Relaxed structures from a DFT study of these cases:
- a Ga vacancy with added H near the interface of amorphous Al2O3 on amorphous InGa3Zn2O8
- a Ga vacancy near the interface of amorphous Al2O3 on amorphous InGa3Zn2O8

They can include metastable forms and reference structures, such as a clean host or a free molecule. Learned potentials proposed many of the starting structures, and made any amorphous part.

A periodic cell (Al52Ga29In10O158Zn20, charge -3), relaxed in r2SCAN:
269
Lattice="11 0 0 0 11 0 0 0 25.3497" pbc="T T T"
Ga 8.355 3.908 0.222
O 7.862 9.362 0.229
O 0.275 9.894 0.286
In 2.508 3.896 0.443
Zn 7.566 0.326 0.734
Zn 3.594 0.641 0.685
O 5.621 7.184 0.73
Ga 9.578 9.079 0.936
Ga 5.54 5.244 0.992
Ga 3.434 7.342 1.019
O 3.681 5.469 1.13
O 8.938 5.468 1.131
O 5.784 3.188 1.198
In 10.972 6.189 1.239
O 1.502 7.72 1.183
O 8.958 2.807 1.59
O 2.97 2.256 1.656
Zn 10.902 2.834 1.678
O 3.274 10.051 1.709
O 0.319 0.958 1.775
Zn 1.413 9.694 1.925
O 8.962 10.544 2.139
O 6.258 0.324 2.193
O 0.771 4.437 2.249
O 9.85 7.789 2.323
Ga 6.019 2.082 2.606
Zn 8.256 6.358 2.744
O 6.002 5.517 2.827
O 3.913 7.785 2.794
Ga 10.248 0.361 3.207
O 7.256 7.948 3.187
Zn 8.728 3.576 3.311
Ga 3.815 9.768 3.446
Ga 2.829 1.987 3.451
Ga 5.593 7.29 3.456
In 7.272 9.981 3.495
O 0.355 9.816 3.619
O 4.641 2.534 3.826
O 0.952 6.707 3.813
O 7.261 2.41 3.933
Zn 4.808 4.605 4.014
Ga 1.225 4.772 4.001
Ga 10.698 8.032 3.974
O 2.876 0.296 4.091
O 9.945 1.887 4.284
O 8.753 5.195 4.253
Zn 2.808 7.051 4.432
O 5.401 9.585 4.366
O 1.675 2.876 4.51
O 3.036 5.109 4.541
O 8.712 10.655 4.894
O 2.914 8.883 5.048
Zn 1.613 10.346 5.143
Ga 8.263 1.473 5.241
O 4.957 7.061 5.212
Ga 5.498 2.398 5.521
O 9.987 7.941 5.636
O 5.932 4.194 5.662
O 0.459 4.691 5.715
Zn 10.578 2.976 5.939
O 6.589 1.004 6.016
Ga 4.578 8.764 6.018
In 7.884 5.059 6.164
In 2.396 3.846 6.414
O 8.658 2.81 6.531
O 3.956 2.344 6.552
Zn 4.973 5.71 6.734
Zn 10.787 6.299 6.65
In 9.123 9.552 6.706
O 0.547 10.281 6.694
O 4.533 10.411 6.978
O 7.105 9.152 7.176
O 0.894 2.505 7.434
O 6.672 6.232 7.371
O 1.372 7.071 7.414
O 9.385 5.393 7.527
Ga 6.312 10.765 7.451
O 3.419 5.125 7.599
Zn 1.392 0.624 7.77
O 4.224 8.033 7.807
Ga 0.872 8.73 7.792
O 8.82 0.269 8.075
Ga 4.365 1.82 8.242
O 10.121 8.809 8.45
O 6.107 1.241 8.62
In 7.995 2.302 8.558
Ga 3.848 9.757 8.678
O 3.081 0.672 8.804
Zn 2.915 6.623 8.758
In 6.209 7.745 8.755
O 2.024 9.447 8.972
Ga 0.357 2.798 9.22
Zn 8.669 5.287 9.299
O 4.304 3.143 9.437
O 7.079 4.06 9.4
O 5.554 9.798 9.532
O 9.637 3.238 9.579
O 0.248 0.894 9.655
Ga 9.562 0.002 9.779
O 4.93 6.339 9.822
O 1.6 3.966 9.9
Ga 5.397 4.568 9.935
O 7.854 7.303 9.937
Ga 9.557 7.967 9.976
Zn 1.893 0.008 10.352
O 10.1 6.286 10.4
O 8.174 1.062 10.546
Zn 6.243 0.337 10.592
O 2.082 6.918 10.638
Ga 3.088 3.256 10.825
O 9.863 9.562 10.97
In 0.725 5.418 11.251
O 3.049 9.83 11.317
O 2.393 1.691 11.486
O 4.278 4.426 11.574
In 9.179 2.642 11.685
Zn 7.927 6.404 11.808
Zn 4.469 6.369 11.867
Ga 2.253 8.295 11.909
O 5.291 1.224 12.062
O 0.047 3.549 12.119
O 8.341 4.551 12.131
O 6.196 6.963 12.433
Zn 3.691 0.224 12.523
O 10.27 1.075 12.801
Ga 1.055 1.551 12.805
O 8.564 7.983 12.925
Ga 9.928 9.204 12.852
O 3.472 7.547 13.032
O 0.652 8.361 13.025
Ga 6.086 2.195 13.408
O 0.719 5.674 13.369
O 1.965 0.052 13.494
O 7.989 2.194 13.538
Ga 6.768 8.307 13.541
O 6.528 10.101 13.714
O 6.163 3.993 13.803
Al 8.004 4.168 13.82
Al 0.232 4.076 13.906
O 1.386 2.756 14.087
Al 0.723 7.109 14.36
O 9.748 10.113 14.444
Ga 9.436 1.02 14.588
O 9.614 3.948 14.6
O 7.666 5.68 14.777
Al 3.78 7.49 14.8
O 4.137 5.711 14.92
Al 5.853 5.42 14.958
O 5.784 7.568 15.033
O 5.498 1.489 15.06
O 3.375 9.313 15.131
Al 2.02 10.479 15.132
Al 6.451 10.934 15.235
O 2.105 6.881 15.379
O 10.31 7.334 15.386
O 3.239 3.43 15.709
Al 2.657 5.141 15.806
O 8.034 0.479 15.859
O 10.55 1.887 15.949
Al 1.619 2.551 15.854
O 0.834 4.299 15.922
Al 8.693 6.612 15.916
Al 9.951 9.055 15.913
O 2.339 0.931 16.072
O 8.251 8.381 16.077
O 0.699 9.683 16.056
Al 4.787 2.792 16.163
Al 9.913 3.598 16.396
O 5.855 4.21 16.423
O 5.765 9.864 16.447
Al 6.515 8.172 16.679
Al 4.115 9.413 16.732
O 8.157 2.956 16.962
O 9.145 5.207 16.959
O 4.254 7.724 17.111
O 7.023 6.443 17.175
Al 7.37 4.557 17.296
Al 8.054 1.284 17.442
O 2.682 5.346 17.594
O 4.436 1.957 17.66
O 2.986 10.216 17.712
O 1.651 2.566 17.807
Al 1.221 9.644 17.776
Al 2.801 1.049 17.916
Al 3.001 7.005 18.122
O 10.442 3.492 18.219
O 1.529 7.984 18.247
O 10.304 9.14 18.158
O 6.65 0.658 18.333
Al 1.304 4.371 18.289
O 6.902 8.6 18.423
O 9.439 0.84 18.479
Al 0.028 1.819 18.51
O 0.985 0.222 18.604
O 0.243 5.759 18.637
Al 9.565 5.079 18.925
Al 7.386 6.929 18.904
Al 10.876 7.472 18.957
O 7.617 4.793 19.071
O 9.122 6.91 19.117
Al 5.254 1.598 19.203
Al 6.483 10.107 19.335
Al 9.543 10.275 19.348
O 3.512 0.984 19.684
O 4.851 9.398 19.712
O 3.571 6.828 19.781
O 6.06 2.96 20.128
O 1.993 4.254 20.053
O 6.09 6.491 20.064
O 8.043 10.063 20.231
O 0.554 1.912 20.254
Al 1.066 0.174 20.482
Al 6.298 4.749 20.47
O 5.835 0.516 20.634
Al 5.012 7.85 20.645
O 2.206 9.779 20.618
O 9.875 4.723 20.668
O 0.29 7.549 20.689
Al 3.879 10.521 20.681
Al 3.039 5.508 20.796
O 10.514 10.36 20.793
Al 1.398 3.054 21.224
O 4.469 4.634 21.387
Al 6.658 1.882 21.47
Al 0.129 5.861 21.499
Al 1.834 8.169 21.535
O 6.34 8.548 21.694
O 1.887 6.249 21.91
O 3.682 8.199 21.902
Al 7.691 9.561 21.895
O 8.34 2.346 21.988
O 7.289 4.896 22.024
Al 8.982 4.234 22.144
O 1.094 0.419 22.289
O 2.773 2.466 22.25
O 0.484 3.967 22.391
O 4.012 10.952 22.495
Al 10.717 10.184 22.597
Al 4.215 3.424 22.655
O 9.19 9.057 22.722
O 5.71 2.486 22.849
O 9.877 6.053 22.753
O 7.198 0.072 22.884
O 0.915 8.842 23.048
Al 2.57 0.843 23.051
Al 6.654 5.765 23.443
Al 8.508 1.332 23.463
O 5.08 6.385 23.454
Al 9.326 7.476 23.549
Al 4.296 7.908 23.496
Al 5.468 10.802 23.538
O 10.02 0.469 23.887
O 9.322 3.797 23.946
Al 0.091 3.963 24.069
O 7.661 7.105 24.051
O 5.444 9.15 24.181
O 4.088 3.489 24.42
O 2.963 8.012 24.646
O 2.149 0.549 24.704
Al 5.749 2.611 24.767
O 6.686 4.578 24.827
Al 1.136 8.392 24.788
O 5.164 0.875 24.905
O 7.577 1.909 24.866
O 0.972 5.167 24.984
O 10.341 7.704 24.988
O 0.544 2.583 25.082
Al 6.651 8.189 25.072
Al 0.438 0.742 25.243

A periodic cell (Al52Ga29In10O158Zn20, charge -3), relaxed in r2SCAN:
269
Lattice="11 0 0 0 11 0 0 0 25.3497" pbc="T T T"
Ga 8.37 3.879 0.234
O 7.851 9.343 0.256
O 0.298 9.877 0.277
In 2.527 3.875 0.442
Zn 7.556 0.325 0.7
Zn 3.624 0.618 0.693
O 5.618 7.17 0.777
Ga 9.592 9.061 0.92
Ga 5.541 5.223 1.027
Ga 3.433 7.324 1.067
O 5.784 3.179 1.229
O 3.679 5.446 1.168
O 8.932 5.438 1.176
In 10.967 6.156 1.233
O 1.499 7.692 1.209
O 9.019 2.793 1.601
O 3.012 2.249 1.678
Zn 10.963 2.84 1.695
O 3.325 10.015 1.723
O 0.368 0.953 1.765
Zn 1.457 9.681 1.9
O 9.004 10.53 2.119
O 6.279 0.352 2.175
O 0.792 4.456 2.324
O 9.86 7.76 2.312
Ga 6.033 2.093 2.659
Zn 8.282 6.331 2.804
O 5.96 5.48 2.883
O 3.898 7.742 2.873
Ga 10.297 0.341 3.178
O 7.257 7.911 3.188
Zn 8.775 3.572 3.317
In 7.294 9.957 3.401
Ga 2.841 1.982 3.47
Ga 5.595 7.257 3.486
Ga 3.839 9.747 3.481
O 0.396 9.79 3.589
O 7.308 2.422 3.939
O 4.654 2.515 3.92
O 0.972 6.7 3.944
Ga 10.717 8.039 3.938
O 2.89 0.289 4.087
Zn 4.771 4.566 4.062
Ga 1.276 4.761 4.094
O 9.985 1.808 4.3
O 8.726 5.159 4.323
O 5.458 9.624 4.34
O 1.725 2.896 4.545
Zn 2.786 7.113 4.601
O 3.072 5.162 4.789
O 8.624 10.62 4.889
O 3.041 8.928 5.138
Zn 1.651 10.323 5.144
Ga 8.254 1.448 5.236
O 5.107 7.116 5.31
O 9.87 7.899 5.533
Ga 5.424 2.382 5.668
O 5.902 4.196 5.731
O 0.453 4.618 5.796
Zn 10.743 2.762 5.946
O 6.613 1.075 6.124
Ga 4.837 8.872 6.069
In 7.864 4.902 6.244
O 8.776 2.759 6.539
Zn 10.727 6.295 6.495
O 0.392 10.352 6.53
In 8.893 9.38 6.601
In 2.315 3.874 6.658
Zn 4.824 5.764 6.676
O 3.97 2.5 6.794
O 6.842 9.001 7.037
O 4.611 10.5 7.005
O 1.279 7.244 7.146
O 1.011 2.386 7.493
O 9.279 5.635 7.505
Ga 0.698 8.866 7.625
Ga 6.398 10.791 7.616
Zn 1.46 0.524 7.746
O 6.457 5.905 7.712
O 3.328 5.309 7.835
O 4.251 8.093 7.913
O 8.454 0.002 8.032
O 9.998 8.825 8.416
Ga 4.442 1.988 8.516
In 8.201 2.131 8.533
Zn 2.63 7.116 8.577
O 2.025 9.6 8.64
O 6.161 1.339 8.734
Ga 3.891 9.916 8.676
In 6.139 7.78 8.9
O 3.215 0.745 8.95
Ga 6.062 4.83 9.223
O 0.124 0.547 9.334
Zn 9.326 4.917 9.283
O 7.585 3.936 9.356
O 1.526 4.238 9.44
Ga 0.699 2.566 9.541
O 4.712 3.518 9.46
O 5.661 9.868 9.501
O 9.902 2.998 9.563
Ga 9.514 10.744 9.675
Ga 3.335 4.704 9.762
Ga 9.572 7.833 9.946
O 5.019 6.137 9.986
O 7.81 7.385 10.013
Zn 1.772 10.954 10.325
O 10.203 6.21 10.414
O 1.862 7.256 10.403
O 8.267 0.944 10.512
Zn 6.327 0.395 10.628
O 1.683 1.785 10.99
O 9.866 9.416 10.968
O 3.064 9.843 11.171
In 0.987 5.431 11.258
O 3.075 4.966 11.548
In 9.156 2.614 11.64
Zn 7.877 6.365 11.769
Ga 2.228 8.345 11.86
O 5.264 1.214 12.04
O 10.986 3.644 12.004
Zn 4.452 6.212 12.032
O 8.311 4.529 12.104
Zn 3.787 0.088 12.484
O 6.156 6.87 12.512
Ga 1.041 1.674 12.698
O 10.255 1.154 12.849
Ga 9.888 9.144 12.851
O 3.463 7.653 12.986
O 8.521 7.929 12.951
O 0.667 8.426 13.05
O 2.058 0.203 13.385
Ga 6.034 2.218 13.381
O 0.631 5.735 13.379
O 7.924 2.22 13.498
Ga 6.747 8.285 13.548
O 6.082 4.033 13.706
Al 0.113 4.117 13.723
O 6.464 10.089 13.675
Al 7.964 4.158 13.788
O 1.283 2.849 14.063
Al 0.698 7.153 14.369
O 9.707 10.109 14.416
Ga 9.45 1.028 14.586
O 9.594 3.957 14.583
O 4.102 5.744 14.833
O 7.638 5.662 14.768
Al 3.746 7.535 14.754
Al 5.822 5.453 14.901
O 5.473 1.506 15.033
O 5.747 7.582 15.03
Al 2.004 10.551 15.033
O 3.354 9.372 15.077
Al 6.441 10.951 15.193
O 2.095 6.915 15.364
O 10.29 7.366 15.404
O 3.205 3.456 15.67
O 8.022 0.5 15.829
Al 1.566 2.584 15.828
Al 2.654 5.173 15.785
Al 8.664 6.629 15.894
Al 9.921 9.084 15.921
O 2.319 0.971 16.018
O 10.542 1.903 15.953
O 8.206 8.396 16.042
O 0.694 9.736 15.988
Al 4.755 2.817 16.13
O 0.833 4.312 16.126
Al 9.908 3.619 16.388
O 5.828 4.237 16.362
O 5.752 9.896 16.414
Al 6.475 8.19 16.672
Al 4.095 9.466 16.68
O 8.126 2.974 16.936
O 9.122 5.224 16.939
O 4.243 7.783 17.09
O 6.996 6.462 17.161
Al 7.343 4.58 17.26
Al 8.04 1.303 17.42
O 4.43 1.991 17.637
O 2.719 5.392 17.573
Al 1.217 9.681 17.709
O 2.979 10.263 17.679
O 1.637 2.549 17.811
Al 2.797 1.085 17.887
Al 1.27 4.4 18.146
Al 3.001 7.049 18.106
O 10.27 9.16 18.079
O 10.397 3.492 18.226
O 1.517 8.026 18.206
O 6.637 0.674 18.317
O 6.885 8.62 18.407
O 9.418 0.852 18.466
Al 0.015 1.832 18.511
O 0.952 0.211 18.6
O 0.229 5.782 18.595
Al 9.554 5.092 18.899
Al 7.375 6.945 18.886
Al 10.869 7.491 18.911
O 7.596 4.821 19.046
O 9.112 6.934 19.096
Al 5.252 1.622 19.184
Al 6.48 10.126 19.324
Al 9.541 10.283 19.321
O 3.52 1.003 19.662
O 4.856 9.416 19.728
O 3.555 6.867 19.773
O 1.97 4.272 20.006
O 6.055 2.987 20.118
O 6.086 6.518 20.066
O 8.041 10.062 20.22
O 0.546 1.902 20.256
Al 1.059 0.166 20.471
Al 6.3 4.774 20.461
O 5.844 0.545 20.629
O 9.864 4.749 20.646
O 0.295 7.57 20.647
O 2.222 9.79 20.62
Al 5.006 7.869 20.657
Al 3.885 10.553 20.671
Al 3.02 5.512 20.75
O 10.509 10.344 20.779
Al 1.393 3.077 21.184
O 4.454 4.656 21.38
Al 6.656 1.918 21.459
Al 0.118 5.888 21.452
Al 1.843 8.168 21.515
O 6.331 8.561 21.721
O 1.872 6.247 21.882
O 3.679 8.183 21.922
Al 7.694 9.565 21.888
O 8.343 2.354 21.991
O 7.294 4.903 22.025
Al 9.004 4.254 22.141
O 2.764 2.478 22.238
O 1.093 0.402 22.291
O 0.456 3.949 22.374
O 4.019 10.964 22.49
Al 4.208 3.438 22.644
Al 10.722 10.169 22.587
O 9.882 6.064 22.731
O 9.189 9.053 22.724
O 5.712 2.51 22.846
O 7.207 0.063 22.899
Al 2.569 0.851 23.04
O 0.917 8.821 23.043
Al 8.512 1.327 23.454
Al 6.661 5.747 23.46
O 5.091 6.377 23.499
Al 9.322 7.471 23.544
Al 4.29 7.892 23.515
Al 5.473 10.786 23.535
O 10.024 0.464 23.892
O 9.332 3.821 23.957
Al 0.104 3.949 24.058
O 7.666 7.089 24.074
O 5.432 9.14 24.207
O 4.091 3.485 24.419
O 2.175 0.553 24.704
O 2.963 7.986 24.676
Al 5.756 2.619 24.769
O 6.689 4.559 24.849
Al 1.143 8.366 24.784
O 5.188 0.873 24.901
O 7.596 1.925 24.867
O 0.98 5.146 24.996
O 10.344 7.687 24.985
O 0.566 2.579 25.084
Al 6.639 8.167 25.089
Al 0.456 0.733 25.232

A periodic cell (Al52Ga29In10O158Zn20, charge -2, net moment 1 μB), relaxed in r2SCAN:
269
Lattice="11 0 0 0 11 0 0 0 25.3497" pbc="T T T"
Ga 8.36 3.873 0.242
O 7.852 9.33 0.25
O 0.279 9.869 0.29
In 2.509 3.869 0.435
Zn 7.538 0.288 0.713
Zn 3.6 0.648 0.694
O 5.63 7.164 0.812
Ga 9.575 9.049 0.942
Ga 5.535 5.207 0.986
Ga 3.405 7.306 1.043
O 5.77 3.158 1.227
O 3.674 5.438 1.171
O 8.92 5.434 1.19
O 1.488 7.688 1.217
In 10.955 6.148 1.259
O 8.975 2.794 1.627
O 2.983 2.266 1.696
Zn 10.924 2.839 1.707
O 0.344 0.953 1.762
O 3.287 10.077 1.752
Zn 1.436 9.678 1.907
O 8.971 10.513 2.145
O 6.264 0.319 2.192
O 9.853 7.755 2.346
O 0.762 4.443 2.356
Ga 6.026 2.061 2.641
O 5.982 5.468 2.838
Zn 8.288 6.362 2.817
O 3.894 7.79 2.818
Ga 10.276 0.338 3.163
O 7.245 7.955 3.174
Zn 8.691 3.624 3.308
Ga 5.594 7.254 3.344
Ga 2.816 1.992 3.48
Ga 3.829 9.825 3.485
In 7.275 9.98 3.49
O 0.371 9.794 3.602
O 4.645 2.498 3.904
O 0.974 6.7 3.914
O 7.272 2.399 3.961
Zn 4.773 4.535 3.964
Ga 10.711 8.032 3.973
O 2.836 0.318 4.138
Ga 1.277 4.79 4.107
O 9.996 1.824 4.268
O 8.709 5.187 4.339
Zn 2.808 7.119 4.446
O 5.407 9.761 4.417
O 1.741 2.925 4.591
O 3.108 5.176 4.719
O 8.659 10.645 4.935
O 2.959 8.921 5.099
Zn 1.578 10.333 5.149
Ga 8.304 1.48 5.24
O 5.104 7.216 5.185
Ga 5.488 2.408 5.615
O 9.984 7.933 5.623
O 5.92 4.222 5.659
Zn 10.744 2.842 5.838
O 0.526 4.665 5.854
Ga 4.651 8.87 6.037
O 6.664 1.116 6.176
In 7.832 4.95 6.276
Zn 4.828 5.838 6.442
O 8.788 2.819 6.506
In 2.423 3.857 6.618
Zn 10.767 6.308 6.62
In 9.117 9.515 6.701
O 0.475 10.261 6.66
O 4.046 2.444 6.782
O 4.577 10.46 7.05
O 7.071 9.114 7.201
O 0.955 2.361 7.397
O 1.408 7.061 7.375
O 9.239 5.679 7.529
Ga 6.359 10.784 7.518
O 6.341 6.022 7.652
Ga 0.873 8.72 7.748
Zn 1.518 0.504 7.795
O 3.649 5.116 7.777
O 4.243 8.076 7.877
O 8.777 0.177 8.101
Ga 4.468 1.951 8.504
In 8.049 2.201 8.485
O 10.143 8.779 8.456
Zn 2.912 6.74 8.737
O 6.146 1.207 8.756
In 6.22 7.81 8.849
O 2.023 9.656 8.782
Ga 3.891 9.83 8.753
O 3.193 0.766 8.958
Ga 5.496 4.837 8.986
O 7.168 4.003 9.05
Ga 0.361 2.705 9.169
Zn 8.852 5.111 9.329
O 9.647 3.177 9.52
O 5.588 9.77 9.628
O 0.229 0.845 9.678
O 4.533 3.326 9.713
O 1.613 3.921 9.654
Ga 9.579 10.899 9.794
O 4.956 6.298 9.996
O 7.882 7.28 9.97
Ga 9.627 7.849 9.95
Zn 1.897 0.102 10.401
O 10.193 6.179 10.39
O 1.974 7.168 10.472
O 8.232 0.984 10.58
Zn 6.312 0.312 10.676
Ga 3.034 3.37 10.794
O 9.873 9.458 10.975
In 0.975 5.43 11.206
O 3.045 9.863 11.268
O 2.42 1.772 11.503
In 9.187 2.576 11.661
O 3.06 4.843 11.841
Zn 7.914 6.351 11.765
Zn 4.411 6.221 11.864
Ga 2.243 8.341 11.896
O 0.078 3.503 11.973
O 5.297 1.215 12.073
O 8.333 4.505 12.085
O 6.122 6.871 12.419
Zn 3.69 0.252 12.513
O 10.295 1.099 12.841
Ga 1.081 1.618 12.823
Ga 9.893 9.129 12.845
O 8.488 7.913 12.913
O 3.505 7.551 12.973
O 0.659 8.368 13.039
O 0.541 5.699 13.307
Ga 6.085 2.167 13.423
O 1.975 0.093 13.478
O 7.977 2.192 13.533
Ga 6.737 8.287 13.555
O 6.111 3.99 13.711
Al 0.115 4.071 13.691
O 6.51 10.082 13.684
Al 7.985 4.137 13.786
O 1.29 2.851 14.125
Al 0.665 7.081 14.346
O 9.7 10.065 14.412
Ga 9.447 0.989 14.597
O 9.61 3.944 14.575
O 7.628 5.654 14.73
Al 3.751 7.459 14.77
O 4.127 5.688 14.907
Al 5.828 5.355 14.956
O 5.75 7.553 14.994
O 5.489 1.46 15.06
O 3.322 9.279 15.097
Al 1.981 10.473 15.112
Al 6.449 10.905 15.223
O 2.077 6.821 15.31
O 10.268 7.319 15.384
O 3.208 3.399 15.707
Al 2.654 5.113 15.815
O 8.034 0.44 15.851
O 10.539 1.866 15.941
Al 1.56 2.54 15.884
Al 8.648 6.581 15.905
Al 9.906 9.034 15.917
O 8.195 8.352 16.045
O 0.657 9.679 16.037
O 2.308 0.919 16.055
Al 4.748 2.744 16.167
O 0.83 4.269 16.184
Al 9.92 3.581 16.398
O 5.846 4.151 16.384
O 5.734 9.839 16.414
Al 6.462 8.14 16.674
Al 4.08 9.402 16.693
O 8.138 2.915 16.941
O 9.108 5.172 16.934
O 6.984 6.403 17.146
O 4.247 7.715 17.084
Al 7.353 4.506 17.29
Al 8.045 1.249 17.442
O 2.718 5.35 17.594
O 4.414 1.921 17.666
O 2.957 10.193 17.688
O 1.625 2.501 17.846
Al 1.187 9.62 17.76
Al 2.774 1.02 17.926
Al 3.005 7.002 18.128
O 10.273 9.106 18.136
O 10.377 3.443 18.248
Al 1.267 4.36 18.17
O 1.512 7.96 18.221
O 6.633 0.622 18.324
O 6.872 8.566 18.405
O 9.419 0.801 18.49
O 0.956 0.174 18.628
Al 0.005 1.793 18.557
O 0.215 5.729 18.619
Al 9.547 5.039 18.93
Al 7.363 6.893 18.886
Al 10.857 7.436 18.941
O 7.588 4.767 19.061
O 9.097 6.876 19.098
Al 5.239 1.564 19.209
Al 6.473 10.075 19.33
Al 9.531 10.234 19.354
O 3.505 0.94 19.689
O 4.849 9.368 19.736
O 3.558 6.825 19.79
O 1.97 4.237 20.024
O 6.037 2.94 20.133
O 6.078 6.471 20.066
O 8.026 10.001 20.233
O 0.538 1.867 20.291
Al 1.052 0.128 20.5
Al 6.278 4.729 20.475
O 5.843 0.495 20.64
O 2.2 9.738 20.632
O 9.85 4.705 20.678
O 0.278 7.517 20.674
Al 5.002 7.822 20.666
Al 3.867 10.486 20.694
Al 3.015 5.479 20.772
O 10.495 10.318 20.807
Al 1.393 3.046 21.206
O 4.454 4.629 21.4
Al 6.645 1.869 21.474
Al 0.116 5.834 21.492
Al 1.824 8.126 21.537
O 6.322 8.504 21.741
O 1.875 6.22 21.905
O 3.673 8.158 21.927
Al 7.677 9.523 21.907
O 8.327 2.327 22.004
O 7.271 4.876 22.035
Al 8.967 4.213 22.155
O 1.091 0.361 22.312
O 2.763 2.444 22.251
O 0.481 3.947 22.393
O 4.009 10.924 22.506
Al 10.706 10.141 22.609
Al 4.203 3.405 22.657
O 9.175 9.026 22.744
O 9.879 6.029 22.766
O 7.194 0.036 22.906
O 5.702 2.471 22.858
Al 2.565 0.822 23.053
O 0.896 8.788 23.058
Al 8.499 1.3 23.469
Al 6.647 5.737 23.461
O 5.075 6.36 23.549
Al 4.285 7.883 23.52
Al 9.317 7.446 23.565
Al 5.462 10.767 23.551
O 10.015 0.448 23.903
O 9.318 3.791 23.965
Al 0.087 3.954 24.069
O 7.657 7.067 24.085
O 5.427 9.121 24.221
O 4.087 3.469 24.431
O 2.157 0.553 24.717
O 2.95 7.986 24.677
Al 5.752 2.589 24.775
O 6.683 4.541 24.848
Al 1.121 8.354 24.798
O 5.174 0.852 24.916
O 7.583 1.895 24.881
O 0.965 5.147 25.016
O 10.328 7.672 25.014
O 0.547 2.582 25.098
Al 6.638 8.152 25.098
Al 0.437 0.731 25.235
